Relaxed structures from a DFT study of CH3CH2CH2 adsorbed on Si-terminated TaSi2(10-12)

They can include metastable forms and reference structures, such as a clean host or a free molecule. Learned potentials proposed many of the starting structures, and made any amorphous part.

A slab (C3H7Si60Ta27), relaxed in rev-vdW-DF2 with the first 45 atoms held:
97
Lattice="14.3049 0 0 -4.6427 10.6756 0 0 0 25" pbc="T T F"
Si 10.787 1.638 6
Si 6.519 2.264 6.038
Si -0.298 5.197 6
Si 9.74 5.822 6.038
Si 2.923 8.755 6
Si -1.344 9.381 6.038
Si 13.721 0.529 6.488
Si 2.636 4.087 6.488
Si 5.857 7.646 6.488
Ta 8.317 0.564 6.88
Si 4.068 1.101 6.86
Ta 11.538 4.123 6.88
Si 7.289 4.66 6.86
Ta 0.454 7.681 6.88
Si 10.509 8.218 6.86
Ta 0.257 3.004 7.31
Ta 3.478 6.563 7.31
Ta 6.698 10.121 7.31
Ta 1.67 0.107 7.74
Ta 4.891 3.665 7.74
Ta 8.112 7.224 7.74
Si 9.069 3.049 7.759
Si -2.015 6.607 7.759
Si 1.205 10.166 7.759
Si 12.182 1.921 8.132
Si 1.098 5.48 8.132
Si 4.319 9.038 8.132
Si 6.761 2.045 8.581
Si 2.493 2.671 8.62
Si 9.981 5.604 8.581
Si 5.714 6.229 8.62
Si -1.103 9.162 8.581
Si 8.935 9.788 8.62
Si 9.695 0.936 9.069
Si -1.389 4.494 9.069
Si 1.831 8.053 9.069
Si 0.042 1.508 9.442
Si 3.263 5.067 9.442
Si 6.483 8.625 9.442
Ta 4.291 0.971 9.461
Ta 7.512 4.53 9.461
Ta 10.733 8.088 9.461
Ta 10.536 3.411 9.891
Ta -0.548 6.97 9.891
Ta 2.672 10.528 9.891
Ta 11.948 0.514 10.3
Si 5.061 3.464 10.311
Ta 0.87 4.071 10.297
Si 8.27 7.005 10.31
Ta 4.084 7.63 10.297
Si -2.823 10.558 10.3
Si 8.175 2.322 10.696
Si 11.4 5.883 10.693
Si 0.327 9.437 10.688
Si 12.78 3.082 11.173
Si 1.687 6.641 11.161
Si 4.909 10.202 11.174
Si 2.689 2.473 11.334
Si 5.932 6.028 11.251
Si 9.143 9.58 11.268
Si 8.878 4.926 11.711
Si -2.217 8.466 11.706
Si 5.628 1.37 11.771
Ta 0.293 1.41 12.026
Ta 3.516 4.998 12.001
Ta 6.731 8.533 12.022
Si 10.402 1.928 12.204
Si -0.687 5.486 12.206
Si 2.542 9.05 12.199
Ta 3.324 0.198 12.333
Ta 6.558 3.799 12.376
Ta 9.766 7.348 12.384
Ta 7.908 0.919 12.844
Ta 11.139 4.474 12.837
Ta 0.049 8.028 12.83
Si 12.198 0.269 12.943
Si 1.118 3.85 12.933
Si 4.347 7.389 12.944
Si 7.378 6.236 13.233
Si -3.684 9.791 13.237
Si 4.183 2.772 13.302
Si 12.756 2.633 13.577
Si 8.869 3.316 13.608
Si 1.724 6.246 13.566
Si -2.218 6.872 13.62
Si 4.893 9.758 13.576
Si 1.007 10.387 13.613
H 2.711 2.058 15.171
C 3.737 2.465 15.153
H 5.856 4.309 15.409
H 4.398 1.665 15.53
H 3.331 4.564 15.563
C 3.854 3.714 16.04
C 5.299 4.097 16.339
H 5.825 3.281 16.858
H 3.318 3.523 16.986
H 5.357 4.999 16.966

A slab (C3H7Si60Ta27), relaxed in rev-vdW-DF2 with the first 45 atoms held:
97
Lattice="14.3049 0 0 -4.6427 10.6756 0 0 0 25" pbc="T T F"
Si 10.787 1.638 6
Si 6.519 2.264 6.038
Si -0.298 5.197 6
Si 9.74 5.822 6.038
Si 2.923 8.755 6
Si -1.344 9.381 6.038
Si 13.721 0.529 6.488
Si 2.636 4.087 6.488
Si 5.857 7.646 6.488
Ta 8.317 0.564 6.88
Si 4.068 1.101 6.86
Ta 11.538 4.123 6.88
Si 7.289 4.66 6.86
Ta 0.454 7.681 6.88
Si 10.509 8.218 6.86
Ta 0.257 3.004 7.31
Ta 3.478 6.563 7.31
Ta 6.698 10.121 7.31
Ta 1.67 0.107 7.74
Ta 4.891 3.665 7.74
Ta 8.112 7.224 7.74
Si 9.069 3.049 7.759
Si -2.015 6.607 7.759
Si 1.205 10.166 7.759
Si 12.182 1.921 8.132
Si 1.098 5.48 8.132
Si 4.319 9.038 8.132
Si 6.761 2.045 8.581
Si 2.493 2.671 8.62
Si 9.981 5.604 8.581
Si 5.714 6.229 8.62
Si -1.103 9.162 8.581
Si 8.935 9.788 8.62
Si 9.695 0.936 9.069
Si -1.389 4.494 9.069
Si 1.831 8.053 9.069
Si 0.042 1.508 9.442
Si 3.263 5.067 9.442
Si 6.483 8.625 9.442
Ta 4.291 0.971 9.461
Ta 7.512 4.53 9.461
Ta 10.733 8.088 9.461
Ta 10.536 3.411 9.891
Ta -0.548 6.97 9.891
Ta 2.672 10.528 9.891
Ta 11.949 0.516 10.305
Si 5.042 3.44 10.307
Ta 0.863 4.072 10.299
Si 8.264 7.004 10.306
Ta 4.084 7.629 10.303
Si -2.814 10.559 10.307
Si 8.18 2.315 10.691
Si 11.395 5.891 10.701
Si 0.312 9.444 10.697
Si 12.777 3.074 11.149
Si 5.929 6.022 11.241
Si 1.694 6.634 11.169
Si 4.915 10.192 11.18
Si 2.702 2.46 11.258
Si 9.14 9.583 11.26
Si 5.642 1.361 11.713
Si 8.875 4.927 11.731
Si -2.216 8.481 11.708
Ta 0.293 1.407 12.018
Ta 3.512 4.965 12.022
Ta 6.732 8.526 12.021
Si 10.387 1.928 12.213
Si -0.698 5.48 12.188
Si 2.532 9.026 12.207
Ta 3.317 0.231 12.384
Ta 6.523 3.801 12.382
Ta 9.755 7.356 12.377
Ta 7.901 0.881 12.816
Ta 11.155 4.465 12.845
Ta 0.04 8.016 12.832
Si 1.123 3.829 12.935
Si 4.359 7.359 12.949
Si 12.203 0.26 12.953
Si 4.156 2.668 13.237
Si 7.331 6.247 13.246
Si -3.707 9.784 13.234
Si 12.829 2.655 13.536
Si 8.781 3.237 13.584
Si 1.679 6.2 13.573
Si -2.227 6.891 13.621
Si 4.855 9.711 13.579
Si 0.993 10.422 13.612
H 10.706 4.564 14.917
C 9.745 3.963 15.085
H 9.096 4.741 15.523
H 10.632 2.047 15.593
C 10.109 2.872 16.107
H 9.176 2.44 16.503
H 11.924 3.813 16.859
C 10.973 3.411 17.245
H 10.459 4.222 17.783
H 11.212 2.62 17.97

A slab (C3H7Si60Ta27), relaxed in rev-vdW-DF2 with the first 45 atoms held:
97
Lattice="14.3049 0 0 -4.6427 10.6756 0 0 0 25" pbc="T T F"
Si 10.787 1.638 6
Si 6.519 2.264 6.038
Si -0.298 5.197 6
Si 9.74 5.822 6.038
Si 2.923 8.755 6
Si -1.344 9.381 6.038
Si 13.721 0.529 6.488
Si 2.636 4.087 6.488
Si 5.857 7.646 6.488
Ta 8.317 0.564 6.88
Si 4.068 1.101 6.86
Ta 11.538 4.123 6.88
Si 7.289 4.66 6.86
Ta 0.454 7.681 6.88
Si 10.509 8.218 6.86
Ta 0.257 3.004 7.31
Ta 3.478 6.563 7.31
Ta 6.698 10.121 7.31
Ta 1.67 0.107 7.74
Ta 4.891 3.665 7.74
Ta 8.112 7.224 7.74
Si 9.069 3.049 7.759
Si -2.015 6.607 7.759
Si 1.205 10.166 7.759
Si 12.182 1.921 8.132
Si 1.098 5.48 8.132
Si 4.319 9.038 8.132
Si 6.761 2.045 8.581
Si 2.493 2.671 8.62
Si 9.981 5.604 8.581
Si 5.714 6.229 8.62
Si -1.103 9.162 8.581
Si 8.935 9.788 8.62
Si 9.695 0.936 9.069
Si -1.389 4.494 9.069
Si 1.831 8.053 9.069
Si 0.042 1.508 9.442
Si 3.263 5.067 9.442
Si 6.483 8.625 9.442
Ta 4.291 0.971 9.461
Ta 7.512 4.53 9.461
Ta 10.733 8.088 9.461
Ta 10.536 3.411 9.891
Ta -0.548 6.97 9.891
Ta 2.672 10.528 9.891
Ta 11.947 0.513 10.299
Si 5.043 3.445 10.306
Ta 0.863 4.07 10.303
Si 8.27 7.001 10.307
Ta 4.086 7.633 10.305
Si -2.822 10.557 10.307
Si 8.175 2.333 10.701
Si 11.396 5.885 10.697
Si 0.316 9.432 10.691
Si 4.913 10.191 11.15
Si 2.708 2.464 11.241
Si 12.778 3.076 11.169
Si 1.694 6.634 11.18
Si 5.919 6.025 11.26
Si 9.144 9.577 11.258
Si 5.654 1.369 11.73
Si 8.868 4.922 11.708
Si -2.222 8.478 11.713
Ta 0.291 1.406 12.022
Ta 3.511 4.968 12.021
Ta 6.734 8.524 12.018
Si 10.387 1.922 12.188
Si -0.688 5.468 12.207
Si 2.524 9.045 12.214
Ta 3.302 0.242 12.382
Ta 6.535 3.798 12.377
Ta 9.759 7.348 12.384
Ta 7.934 0.907 12.845
Ta 11.124 4.457 12.832
Ta 0.037 7.998 12.816
Si 12.207 0.27 12.935
Si 1.138 3.8 12.949
Si 4.34 7.377 12.953
Si 4.11 2.688 13.246
Si 7.377 6.226 13.234
Si -3.707 9.785 13.237
Si 4.964 9.772 13.536
Si 12.764 2.642 13.573
Si 8.857 3.333 13.621
Si 1.635 6.154 13.579
Si -2.228 6.864 13.612
Si 0.917 10.355 13.584
H 7.483 1.008 14.917
C 6.52 0.41 15.084
H 5.871 1.192 15.516
H 2.763 9.173 15.608
C 2.236 10 16.114
H 1.3 9.569 16.506
H 8.686 0.271 16.874
C 3.091 10.546 17.255
H 7.214 0.684 17.785
H 3.325 9.759 17.986

A slab (C3H7Si60Ta27), relaxed in rev-vdW-DF2 with the first 45 atoms held:
97
Lattice="14.3049 0 0 -4.6427 10.6756 0 0 0 25" pbc="T T F"
Si 10.787 1.638 6
Si 6.519 2.264 6.038
Si -0.298 5.197 6
Si 9.74 5.822 6.038
Si 2.923 8.755 6
Si -1.344 9.381 6.038
Si 13.721 0.529 6.488
Si 2.636 4.087 6.488
Si 5.857 7.646 6.488
Ta 8.317 0.564 6.88
Si 4.068 1.101 6.86
Ta 11.538 4.123 6.88
Si 7.289 4.66 6.86
Ta 0.454 7.681 6.88
Si 10.509 8.218 6.86
Ta 0.257 3.004 7.31
Ta 3.478 6.563 7.31
Ta 6.698 10.121 7.31
Ta 1.67 0.107 7.74
Ta 4.891 3.665 7.74
Ta 8.112 7.224 7.74
Si 9.069 3.049 7.759
Si -2.015 6.607 7.759
Si 1.205 10.166 7.759
Si 12.182 1.921 8.132
Si 1.098 5.48 8.132
Si 4.319 9.038 8.132
Si 6.761 2.045 8.581
Si 2.493 2.671 8.62
Si 9.981 5.604 8.581
Si 5.714 6.229 8.62
Si -1.103 9.162 8.581
Si 8.935 9.788 8.62
Si 9.695 0.936 9.069
Si -1.389 4.494 9.069
Si 1.831 8.053 9.069
Si 0.042 1.508 9.442
Si 3.263 5.067 9.442
Si 6.483 8.625 9.442
Ta 4.291 0.971 9.461
Ta 7.512 4.53 9.461
Ta 10.733 8.088 9.461
Ta 10.536 3.411 9.891
Ta -0.548 6.97 9.891
Ta 2.672 10.528 9.891
Ta 11.947 0.514 10.298
Si 5.043 3.446 10.306
Ta 0.863 4.07 10.303
Si 8.27 7.001 10.307
Ta 4.086 7.633 10.305
Si -2.822 10.557 10.306
Si 8.175 2.332 10.701
Si 11.396 5.885 10.697
Si 0.316 9.432 10.69
Si 4.914 10.191 11.149
Si 2.708 2.465 11.242
Si 12.778 3.076 11.169
Si 1.694 6.634 11.18
Si 5.919 6.025 11.261
Si 9.144 9.577 11.258
Si 5.655 1.369 11.73
Si 8.868 4.922 11.708
Si -2.222 8.478 11.713
Ta 0.291 1.407 12.022
Ta 3.511 4.968 12.021
Ta 6.734 8.524 12.018
Si 10.387 1.922 12.188
Si -0.688 5.468 12.207
Si 2.524 9.045 12.216
Ta 3.302 0.242 12.38
Ta 6.535 3.798 12.377
Ta 9.759 7.348 12.383
Ta 7.934 0.906 12.846
Ta 11.124 4.457 12.832
Ta 0.038 7.999 12.815
Si 12.208 0.271 12.935
Si 1.138 3.801 12.949
Si 4.34 7.378 12.952
Si 4.11 2.688 13.246
Si 7.378 6.226 13.234
Si -3.706 9.785 13.237
Si 4.969 9.776 13.536
Si 12.764 2.643 13.573
Si 8.857 3.332 13.621
Si 1.635 6.155 13.58
Si -2.228 6.865 13.612
Si 0.915 10.358 13.583
H 7.482 1.007 14.91
C 6.524 0.407 15.086
H 5.875 1.187 15.522
H 2.701 9.133 15.597
C 2.233 9.989 16.113
H 0.251 9.079 16.228
H 2.994 10.385 16.808
C 1.01 9.516 16.896
H 0.541 10.35 17.44
H 1.291 8.747 17.63

A slab (C3H7Si60Ta27), relaxed in rev-vdW-DF2 with the first 45 atoms held:
97
Lattice="14.3049 0 0 -4.6427 10.6756 0 0 0 25" pbc="T T F"
Si 10.787 1.638 6
Si 6.519 2.264 6.038
Si -0.298 5.197 6
Si 9.74 5.822 6.038
Si 2.923 8.755 6
Si -1.344 9.381 6.038
Si 13.721 0.529 6.488
Si 2.636 4.087 6.488
Si 5.857 7.646 6.488
Ta 8.317 0.564 6.88
Si 4.068 1.101 6.86
Ta 11.538 4.123 6.88
Si 7.289 4.66 6.86
Ta 0.454 7.681 6.88
Si 10.509 8.218 6.86
Ta 0.257 3.004 7.31
Ta 3.478 6.563 7.31
Ta 6.698 10.121 7.31
Ta 1.67 0.107 7.74
Ta 4.891 3.665 7.74
Ta 8.112 7.224 7.74
Si 9.069 3.049 7.759
Si -2.015 6.607 7.759
Si 1.205 10.166 7.759
Si 12.182 1.921 8.132
Si 1.098 5.48 8.132
Si 4.319 9.038 8.132
Si 6.761 2.045 8.581
Si 2.493 2.671 8.62
Si 9.981 5.604 8.581
Si 5.714 6.229 8.62
Si -1.103 9.162 8.581
Si 8.935 9.788 8.62
Si 9.695 0.936 9.069
Si -1.389 4.494 9.069
Si 1.831 8.053 9.069
Si 0.042 1.508 9.442
Si 3.263 5.067 9.442
Si 6.483 8.625 9.442
Ta 4.291 0.971 9.461
Ta 7.512 4.53 9.461
Ta 10.733 8.088 9.461
Ta 10.536 3.411 9.891
Ta -0.548 6.97 9.891
Ta 2.672 10.528 9.891
Ta 11.948 0.514 10.3
Si 5.061 3.465 10.311
Ta 0.869 4.071 10.297
Si 8.27 7.005 10.31
Ta 4.084 7.63 10.297
Si -2.823 10.558 10.3
Si 8.176 2.322 10.696
Si 11.4 5.882 10.693
Si 0.327 9.437 10.688
Si 12.78 3.082 11.173
Si 1.687 6.641 11.161
Si 4.909 10.202 11.174
Si 2.688 2.473 11.333
Si 5.932 6.028 11.251
Si 9.143 9.58 11.269
Si 8.878 4.926 11.711
Si -2.217 8.466 11.706
Si 5.629 1.37 11.77
Ta 0.293 1.41 12.026
Ta 3.517 4.998 12.002
Ta 6.731 8.533 12.021
Si 10.402 1.928 12.204
Si -0.687 5.486 12.206
Si 2.542 9.05 12.198
Ta 3.324 0.198 12.332
Ta 6.558 3.799 12.377
Ta 9.766 7.348 12.384
Ta 7.908 0.919 12.844
Ta 11.139 4.474 12.837
Ta 0.049 8.028 12.83
Si 12.198 0.268 12.943
Si 1.117 3.85 12.933
Si 4.349 7.388 12.944
Si 7.377 6.237 13.233
Si -3.683 9.791 13.237
Si 4.183 2.77 13.3
Si 12.756 2.633 13.577
Si 8.87 3.315 13.608
Si 1.724 6.246 13.567
Si -2.218 6.873 13.62
Si 4.892 9.757 13.576
Si 1.007 10.387 13.612
H 2.691 2.141 15.178
C 3.741 2.48 15.154
H 5.972 4.189 15.38
H 4.352 1.639 15.526
H 3.472 4.6 15.566
C 3.946 3.72 16.039
C 5.415 4.009 16.318
H 5.897 3.16 16.826
H 5.54 4.904 16.945
H 3.411 3.563 16.991
